Relaxed surfaces of Ca6PtPd3O12 (P-1)

Miller indices refer to the conventional cell with roughly a = 6.5 Å, b = 6.5 Å, c = 6.5 Å, alpha = 89.4°, beta = 89.4°, gamma = 92.4°. A slab's termination, or an adsorbate's site, needn't be the most stable one. Unless it was free, the lattice is the bulk crystal's, which may come from another functional.

A (10-1) slab (18 Ca, 36 O, 9 Pd and 3 Pt atoms), relaxed in r2SCAN:
66
Lattice="6.5529 0 0 0.1517 9.2967 0 0 0 27.757" pbc="T T F"
O 6.061 5.743 7.729
O 4.296 8.257 7.721
Ca 4.211 3.949 7.842
Ca 5.908 0.65 7.996
Ca 1.666 6.814 8.265
O 3.538 1.827 8.432
O 6.064 2.891 8.401
O 2.069 4.472 8.648
O 1.437 8.999 8.561
Pd 4.653 6.636 8.85
Pt 3.386 9.274 9.195
Pd 0.143 4.616 9.263
Pd 2.166 2.668 9.636
O 4.818 4.863 9.935
O 5.098 0.147 10.038
O 3.202 7.449 10.074
O 0.71 6.261 10.326
Ca 5.137 2.402 10.571
O 2.426 1.017 10.771
O 0.738 3.498 10.834
Ca 0.799 8.567 10.907
Ca 2.71 5.264 11.045
Ca 4.214 8.611 12.021
O 4.211 3.55 12.343
Ca 6.177 5.356 12.302
O 6.103 1.174 12.387
Ca 1.723 2.242 12.672
O 3.728 6.425 12.934
O 6.179 7.697 12.856
O 2.127 8.97 13.067
O 1.619 4.502 13.211
Pd 4.672 1.989 13.574
Pd 0.175 0.001 13.878
Pt 3.527 4.65 13.878
Pd 2.383 7.311 14.183
O 5.436 4.797 14.546
O 4.928 0.329 14.69
O 3.327 2.874 14.823
O 0.876 1.602 14.901
Ca 5.332 7.058 15.085
O 2.844 5.749 15.414
O 0.952 8.125 15.37
Ca 0.878 3.944 15.455
Ca 2.841 0.688 15.736
Ca 4.344 4.035 16.712
Ca 6.256 0.732 16.85
O 6.317 5.802 16.923
O 4.629 8.283 16.986
Ca 1.918 6.897 17.186
O 6.345 3.038 17.431
O 3.853 1.851 17.683
O 1.957 9.153 17.719
O 2.237 4.436 17.822
Pd 4.889 6.632 18.121
Pd 0.359 4.684 18.494
Pt 3.669 0.026 18.562
Pd 2.402 2.664 18.907
O 4.986 4.827 19.109
O 5.618 0.3 19.196
O 3.517 7.473 19.325
O 0.991 6.409 19.356
Ca 5.389 2.486 19.492
Ca 1.147 8.65 19.761
Ca 2.844 5.351 19.915
O 2.759 1.043 20.036
O 0.994 3.556 20.028

A (01-1) slab (18 Ca, 36 O, 9 Pd and 3 Pt atoms), relaxed in r2SCAN:
66
Lattice="6.5333 0 0 -0.1628 9.3178 0 0 0 27.7906" pbc="T T F"
O 4.142 3.343 7.734
O 5.903 5.862 7.745
Ca 4.068 7.666 7.852
Ca 5.91 1.652 8.013
Ca 1.542 4.791 8.276
O 3.587 0.509 8.433
O 5.924 8.732 8.411
O 1.307 2.617 8.576
O 1.946 7.175 8.656
Pd 4.494 4.952 8.867
Pd 3.26 2.337 9.203
Pt 0.02 7.006 9.282
Pd 2.064 8.996 9.644
O 4.663 6.737 9.946
O 5.118 2.171 10.055
O 3.058 4.136 10.098
O 0.592 5.357 10.343
Ca 4.994 9.239 10.592
O 2.483 1.31 10.795
O 0.636 8.148 10.842
Ca 0.704 3.06 10.908
Ca 2.589 6.371 11.072
Ca 4.085 2.985 12.025
Ca 6.02 6.238 12.33
O 6.093 1.114 12.41
O 4.061 8.045 12.355
Ca 1.755 0.049 12.68
O 6.048 3.915 12.868
O 3.625 5.22 12.935
O 2.023 2.671 13.081
O 1.502 7.114 13.223
Pd 4.669 0.278 13.598
Pt 0.215 2.307 13.895
Pd 3.4 6.966 13.895
Pd 2.294 4.336 14.192
O 5.298 6.817 14.568
O 4.94 1.943 14.71
O 0.915 0.699 14.923
O 3.175 8.712 14.855
Ca 5.208 4.565 15.111
O 0.87 3.5 15.381
O 2.739 5.886 15.435
Ca 0.78 7.693 15.461
Ca 2.878 1.629 15.766
Ca 4.211 7.56 16.718
Ca 6.259 1.554 16.883
O 6.164 5.783 16.949
O 4.48 3.303 16.996
Ca 1.806 4.693 17.199
O 6.208 8.575 17.448
O 3.905 0.477 17.692
O 1.845 2.443 17.736
O 2.137 7.194 17.845
Pd 4.736 4.936 18.147
Pt 0.247 6.926 18.509
Pd 3.703 2.277 18.587
Pd 2.306 8.979 18.923
O 4.854 6.757 19.135
O 5.657 1.997 19.214
O 3.376 4.104 19.358
O 0.876 5.199 19.38
Ca 5.259 9.141 19.515
Ca 1.053 2.962 19.778
Ca 2.732 6.266 19.938
O 0.897 8.069 20.046
O 2.821 1.271 20.057
